Relaxed structures from a DFT study of a Si dangling bond (backed by three N) near the interface of SiO2 on Si3N4

They can include metastable forms and reference structures, such as a clean host or a free molecule. Learned potentials proposed many of the starting structures, and made any amorphous part.

A periodic cell (H21N162O150Si194, charge +1), relaxed in HSE06:
527
Lattice="11.3 11.3 0 -11.3 11.3 0 0.0291 0.0511 25.4063" pbc="T T T"
O -4.996 10.149 0.144
O 6.303 10.149 0.142
Si -4.433 8.628 0.244
Si 6.867 8.63 0.243
Si -8.082 9.732 0.309
Si 3.216 9.732 0.309
O -0.804 10.59 0.331
O 10.498 10.589 0.326
O -2.287 5.898 0.361
N 1.792 6.476 0.352
N -0.581 7.873 0.44
O -2.288 17.199 0.362
N 1.793 17.777 0.353
N -0.58 19.173 0.438
Si -1.668 2.259 0.698
Si -1.666 13.56 0.704
O 5.001 5.924 0.793
N -7.106 8.371 0.815
N 4.193 8.371 0.813
O 4.999 17.223 0.794
N 1.678 9.27 0.882
N 1.679 20.57 0.881
O -0.219 2.954 0.954
O -0.217 14.256 0.959
Si 1.153 2.033 1.064
N -7.52 11.148 1.092
N 3.778 11.148 1.093
Si 1.154 13.334 1.068
Si -5.168 16.1 1.084
Si 6.132 16.1 1.083
N -3.001 3.1 1.299
Si 3.483 3.839 1.332
Si -5.788 10.914 1.289
Si 5.509 10.914 1.287
N -2.999 14.402 1.306
Si 3.483 15.14 1.333
Si -1.29 6.618 1.409
Si -1.289 17.918 1.408
N -5.028 12.34 1.633
N 6.269 12.339 1.628
O -8.744 13.852 1.685
O 2.556 13.854 1.689
N -6.208 14.818 1.73
N 5.092 14.817 1.73
N -4.674 7.967 1.831
N 6.627 7.969 1.829
N -2.032 12.179 1.838
N 9.266 12.177 1.829
Si -0.677 11.133 1.887
Si 10.623 11.133 1.882
N -0.095 5.514 2.01
Si 1.524 6.139 1.972
N -0.095 16.815 2.011
Si 1.525 17.439 1.973
Si -3.521 12.902 2.089
Si 7.777 12.901 2.081
N 0.68 0.888 2.216
N 0.681 12.188 2.22
N 2.718 4.971 2.342
N 2.719 16.273 2.345
N -4.188 5.286 2.432
Si -6.267 8.421 2.375
Si 5.032 8.42 2.373
N -4.187 16.588 2.433
Si 1.304 9.198 2.577
Si 1.304 20.498 2.574
Si -5.779 13.462 2.729
Si 5.521 13.46 2.727
Si -3.266 3.897 2.807
N -6.096 10.059 2.805
N 5.204 10.058 2.804
Si -3.266 15.199 2.814
N -2.151 7.109 2.898
H -1.027 9.061 2.942
N -0.315 9.779 2.86
Si -7.543 11.024 2.883
Si 3.756 11.022 2.886
Si -3.906 18.228 2.949
N -2.151 18.412 2.895
H -1.027 20.361 2.938
N -0.316 21.079 2.856
Si -3.905 6.926 2.951
N 1.472 7.548 3.082
N 1.474 18.849 3.083
N 7.077 13.849 3.419
N -4.224 13.852 3.426
Si -0.321 4.62 3.46
H 3.622 6.888 3.463
N -8.916 10.187 3.512
N 2.383 10.187 3.517
Si -0.319 15.92 3.459
H 3.627 18.185 3.464
N -6.994 12.569 3.635
N 4.308 12.567 3.637
N 0.874 3.426 3.744
N -1.81 3.849 3.745
N -6.899 7.49 3.689
N 4.401 7.487 3.684
N 0.876 14.727 3.747
Si 0.708 1.696 3.825
Si 2.378 4.241 3.848
Si 0.71 12.995 3.829
N -1.807 15.151 3.75
Si 2.379 15.539 3.848
H -1.568 1.887 4.096
H -1.567 13.184 4.101
N -0.837 1.287 4.445
Si -1.648 6.716 4.531
N -0.834 12.589 4.452
Si -1.649 18.018 4.526
N -0.143 5.996 4.649
N -4.478 7.38 4.58
N 6.821 7.385 4.577
N -0.143 17.299 4.649
N 2.409 5.667 4.733
Si 1.339 6.918 4.723
N 2.409 16.963 4.739
Si 1.341 18.217 4.722
N -9.343 12.442 4.904
N 1.959 12.443 4.907
N 3.427 3.525 4.995
N 3.431 14.822 4.994
N -2.867 5.554 5.114
Si -9.409 10.719 5.092
Si 1.89 10.719 5.099
Si -7.778 13.163 5.1
Si 3.524 13.159 5.103
N -2.87 16.858 5.106
Si -6.059 7.205 5.154
Si 5.238 7.205 5.151
H -3.864 13.758 5.207
H 7.418 13.757 5.204
Si -2.274 4.021 5.459
Si -2.269 15.332 5.464
N 0.322 10.418 5.677
N 0.321 21.714 5.666
N -2.039 7.778 5.844
Si -1.019 11.612 5.779
Si 10.276 11.612 5.771
N -2.039 19.077 5.842
Si -3.518 6.849 5.919
Si -3.521 18.15 5.914
Si 3.305 4.988 5.957
N 4.865 5.664 6.016
N -3.225 14.015 5.971
N 8.062 14.007 5.964
Si 3.312 16.281 5.955
N 4.867 16.964 6.02
N 1.853 7.695 6.212
N -8.236 10.141 6.242
N 3.062 10.141 6.246
N 1.857 18.992 6.217
N -2.381 10.682 6.272
N 8.917 10.681 6.272
H -0.466 5.006 6.375
H -5.745 10.665 6.412
H 5.546 10.666 6.433
H -0.47 16.34 6.378
N 5.056 8.272 6.549
N -6.241 8.271 6.553
N -1.137 4.304 6.662
N -7.124 12.83 6.679
N 4.173 12.831 6.688
N -1.144 15.646 6.678
Si -7.945 8.523 6.793
Si 3.348 8.519 6.793
Si -2.008 9.084 6.887
Si -2.017 20.383 6.879
Si -7.017 11.129 6.957
Si 4.271 11.128 6.973
N -0.577 0.849 7.314
N -0.578 12.155 7.322
N 2.281 5.166 7.372
N -4.3 6.554 7.395
Si 0.349 10.642 7.381
N 2.287 16.458 7.376
Si -5.51 16.571 7.424
Si 5.794 16.568 7.426
N -4.301 17.854 7.391
Si 0.353 21.948 7.364
Si -3.832 13.795 7.554
Si 7.466 13.785 7.551
N -5.239 14.843 7.647
Si 1.827 6.789 7.738
N -3.611 9.162 7.732
N 7.69 9.157 7.734
Si -3.322 10.894 7.741
Si 7.975 10.89 7.743
N 6.061 14.839 7.652
Si 1.849 18.079 7.73
Si -4.974 8.134 7.843
Si 6.318 8.132 7.836
N -0.546 9.285 7.949
N -4.502 12.173 7.913
N 6.796 12.164 7.922
N -0.538 20.586 7.941
N -9.675 11.511 8.135
N 1.625 11.515 8.145
Si -6.626 13.846 8.078
Si 4.673 13.844 8.086
N 0.58 3.157 8.277
Si -1.054 3.794 8.25
N 3.162 7.688 8.323
N 0.568 14.468 8.293
Si -1.061 15.115 8.255
N 3.168 18.986 8.328
Si 0.526 1.496 8.404
Si 0.523 12.798 8.412
N -2.377 2.707 8.515
N -2.373 14.028 8.523
Si 1.955 4.063 8.628
Si 1.955 15.357 8.632
N -7.082 10.845 8.688
N 4.209 10.841 8.703
N 4.903 5.537 8.844
N 4.907 16.836 8.847
N 0.582 6.947 8.938
N -8.038 14.382 8.874
N 3.26 14.381 8.888
N 0.591 18.246 8.94
N 8.879 11.146 9.185
N -2.428 11.161 9.183
Si -5.634 11.675 9.226
Si 5.658 11.666 9.231
Si 0.235 8.6 9.294
Si 0.272 19.907 9.253
Si 4.294 7.009 9.43
Si -8.695 10.986 9.41
Si 2.586 10.967 9.431
Si 4.31 18.311 9.432
N -5.68 8.147 9.459
N 5.615 8.14 9.452
N -1.081 4.854 9.595
Si 9.408 12.746 9.579
Si -1.891 12.751 9.576
N -1.118 16.213 9.609
H -6.022 16.281 9.601
H 5.293 16.285 9.604
N -6.207 13.159 9.7
N 5.092 13.153 9.706
N 1.706 20.842 9.837
N 1.685 9.547 9.861
N -0.212 1.254 9.966
N -0.214 12.568 9.972
H -1.934 4.848 10.134
N 1.707 4.829 10.161
Si 0.246 5.739 10.2
N 1.708 16.137 10.172
Si 0.254 17.042 10.178
N 6.464 10.642 10.296
N -4.836 10.652 10.292
H -1.785 15.89 10.298
Si -7.734 13.599 10.407
Si 3.563 13.582 10.415
Si -3.25 11.18 10.673
Si 8.052 11.162 10.669
N -8.889 12.288 10.659
N 2.405 12.287 10.672
Si -5.427 9.142 10.833
Si 5.856 9.132 10.824
N -0.399 8.676 10.886
N -0.389 20.004 10.854
N 3.865 6.488 11.025
H -2.504 7.033 11.042
N 8.445 12.848 10.983
N -2.857 12.876 10.975
N 3.879 17.782 11.029
Si 2.926 5.02 11.344
Si 2.954 16.307 11.335
Si 0.659 0.855 11.36
Si 0.647 12.153 11.371
Si 1.25 20.523 11.441
Si 1.168 9.207 11.458
N -7.634 14.773 11.704
N 3.676 14.765 11.706
N -0.131 6.25 11.838
Si -1.328 7.534 11.767
O -4.254 8.743 11.916
O 7.05 8.733 11.902
N -6.831 9.17 11.904
N 4.471 9.167 11.906
N -0.135 17.529 11.877
Si -1.021 18.947 11.938
N 8.695 10.728 12.245
N -2.593 10.755 12.225
Si -7.498 7.625 12.309
Si 3.761 7.63 12.306
N -10.326 10.659 12.26
N 0.937 10.67 12.271
N 2.038 8.013 12.393
N 2.045 19.28 12.364
Si -2.216 12.466 12.486
Si 9.086 12.455 12.494
N -0.509 1.558 12.593
N -0.514 12.896 12.592
O 2.238 5.419 12.774
O 2.253 16.681 12.775
Si 1.153 6.614 12.93
O -5.695 16.031 12.929
O 5.596 16.04 12.931
Si -3.855 9.933 12.996
Si 7.372 9.949 12.982
N -5.204 11.058 13.024
N 6.058 11.075 13.018
Si 1.221 17.887 12.972
H -1.637 20.562 13.144
Si -6.775 14.826 13.247
N -1.693 8.165 13.315
Si -6.676 10.241 13.31
Si 4.588 10.24 13.305
Si 4.525 14.834 13.257
N -1.714 19.544 13.296
H -1.12 8.977 13.518
O -8.021 11.129 13.503
O 3.248 11.121 13.511
O -5.89 13.535 13.579
O 5.414 13.549 13.599
N 4.666 7.052 13.74
O -3.258 12.938 13.662
O 8.039 12.92 13.666
N -6.64 7.049 13.75
Si -9.574 10.739 13.793
Si 1.687 10.74 13.794
Si -5.281 5.956 13.914
O -3.843 6.753 13.885
Si -4.787 12.442 13.947
Si -5.295 17.253 13.907
O -3.831 18.038 13.873
Si 6.504 12.447 13.955
Si 0.119 1.859 14.134
Si 0.111 13.182 14.135
O 1.186 3.058 14.188
O 1.18 14.382 14.2
O 0.836 6.882 14.507
Si -2.886 7.94 14.52
O 0.863 18.179 14.522
Si -2.926 19.24 14.53
O 3.595 3.726 14.603
N -3.729 9.44 14.644
N 7.547 9.435 14.625
O -10.373 11.839 14.617
O 0.917 11.864 14.619
O 3.592 15.03 14.611
O 1.576 20.701 14.647
O 1.512 9.421 14.673
N -6.446 9.543 14.89
N 4.839 9.544 14.884
O -1.051 2.128 15.188
Si -6.766 7.916 15.244
Si 4.517 7.913 15.231
O -1.052 13.462 15.197
O -5.093 5.153 15.316
O -5.094 16.463 15.314
Si 2.243 3.282 15.413
Si 2.241 14.582 15.424
Si 1.53 8.017 15.455
O -4.905 11.83 15.458
O 6.391 11.821 15.459
Si 1.56 19.327 15.474
Si -5.009 10.193 15.627
Si 6.264 10.189 15.631
O 3.052 7.619 15.813
O 3.071 18.912 15.84
O -2.163 19.039 15.921
O -2.187 7.759 15.959
O -8.879 13.168 16.239
O 2.421 13.168 16.244
O -5.644 7.393 16.314
O 5.644 7.402 16.307
O 1.528 4.36 16.44
O 1.532 15.664 16.455
Si -4.954 5.96 16.708
Si -4.965 17.27 16.706
Si -1.06 1.982 16.792
O -0.783 5.805 16.829
Si -1.06 13.288 16.797
O -0.785 17.096 16.824
O 0.831 8.238 16.882
O 0.831 19.558 16.878
Si -1.992 6.791 17.237
O -5.148 9.967 17.235
O 6.143 9.958 17.236
O -2.548 12.849 17.164
O 8.753 12.841 17.161
Si -1.989 18.089 17.227
O 0.093 0.97 17.271
O -3.464 6.088 17.327
O 0.088 12.267 17.267
O -3.47 17.415 17.314
Si 0.214 4.664 17.389
Si -9.603 12.202 17.379
Si 1.692 12.194 17.378
Si 0.216 15.962 17.402
O -0.729 3.372 17.498
O -9.328 10.58 17.488
O 1.967 10.574 17.486
O -0.721 14.668 17.523
O -5.818 16.43 17.741
O 5.479 16.422 17.737
Si 1.221 9.25 18.103
Si 1.224 20.562 18.11
O -6.61 14.1 18.382
O 4.686 14.094 18.382
Si 7.976 13.082 18.548
Si -5.461 10.772 18.616
Si 5.835 10.767 18.619
Si -3.323 13.089 18.55
O 7.278 14.542 18.59
O -4.017 14.553 18.589
O -1.635 18.825 18.634
O -1.64 7.511 18.656
O -0.205 9.692 18.733
O -4.46 12.002 18.7
O 6.844 11.989 18.693
O -9.026 12.88 18.731
O 2.269 12.872 18.731
Si -5.49 15.214 18.739
Si 5.807 15.209 18.738
O -0.205 21.002 18.734
O -6.914 11.468 18.756
O 4.384 11.464 18.76
O 0.599 5.067 18.888
O 0.591 16.39 18.896
Si -7.462 12.947 19.137
Si 3.832 12.943 19.137
O 2.103 8.402 19.192
O 2.098 19.702 19.193
Si -1.322 8.843 19.548
Si -1.322 20.149 19.543
O -2.249 12.797 19.71
O 9.051 12.791 19.707
O -2.74 9.572 19.774
O 8.557 9.569 19.771
O -5.262 9.839 19.928
O 6.037 9.832 19.929
O 3.839 6.566 20.214
O -5.551 15.935 20.173
O 5.745 15.931 20.172
O 3.839 17.867 20.212
Si 0.742 4.961 20.491
Si 2.505 7.469 20.477
Si 0.741 16.267 20.499
Si 2.507 18.771 20.48
O 1.849 3.808 20.726
O -7.37 13.407 20.679
O 3.924 13.406 20.678
O 1.846 15.111 20.722
O 1.311 6.436 20.904
Si -3.93 9.841 20.856
Si 7.37 9.838 20.857
O 1.314 17.739 20.915
O -0.698 20.042 21.048
Si 4.842 5.615 21.083
O -0.698 8.745 21.053
Si 4.842 16.915 21.081
Si -2.33 12.287 21.243
Si 8.97 12.285 21.242
O -0.642 4.538 21.278
O -0.643 15.842 21.283
Si 3.14 3.241 21.514
O -3.634 11.324 21.491
O 7.665 11.322 21.489
Si 3.136 14.542 21.512
O -1.063 11.357 21.608
O 10.235 11.353 21.606
O 2.868 8.451 21.723
O 2.872 19.755 21.723
O -2.332 2.401 22.029
O 4.002 4.539 21.96
O -5.507 6.534 21.981
O 5.794 6.535 21.981
O -4.036 8.71 22.01
O 7.268 8.708 22.01
O -2.333 13.704 22.031
O 3.998 15.84 21.958
Si -0.465 9.955 22.139
Si -0.465 21.251 22.137
O -10.188 10.257 22.366
O 1.112 10.259 22.369
Si -1.257 3.55 22.451
Si -1.258 14.85 22.455
O -8.638 13.762 22.82
O 2.659 13.765 22.819
Si -4.491 7.403 22.877
Si 6.81 7.402 22.878
O -0.014 2.687 22.996
Si -9.117 9.206 22.967
Si 2.181 9.205 22.967
O -0.015 13.988 22.999
O -3.212 6.488 23.281
O -3.212 17.786 23.282
O -1.172 9.463 23.502
O -1.172 20.757 23.499
Si 1.406 2.945 23.681
O -1.977 4.329 23.679
Si 1.405 14.246 23.683
O -1.975 15.629 23.683
O 1.453 4.622 23.751
O 1.27 8.148 23.799
O 1.452 15.924 23.752
O 1.273 19.448 23.798
O 3.673 6.547 24.015
O 3.673 17.847 24.016
O -8.087 9.829 24.065
O 3.213 9.828 24.065
Si -2.967 5.362 24.434
N -5.19 7.788 24.395
N 6.11 7.788 24.394
Si -2.968 16.662 24.435
Si 2.537 5.507 24.588
Si 2.537 16.808 24.588
H -1.758 13.133 24.737
H 9.542 13.132 24.73
O 1.497 1.895 24.913
O 1.499 13.198 24.916
O -4.375 4.765 25.022
O -4.374 16.063 25.024
Si -6.594 7.167 25.139
Si 4.705 7.167 25.138
Si -1.343 9.271 25.092
Si -1.343 20.57 25.089
O 3.351 4.241 25.192
O 3.348 15.541 25.193
Si 1.073 7.994 25.39
O -2.86 8.885 25.36
O 8.44 8.887 25.358
Si 1.074 19.295 25.388
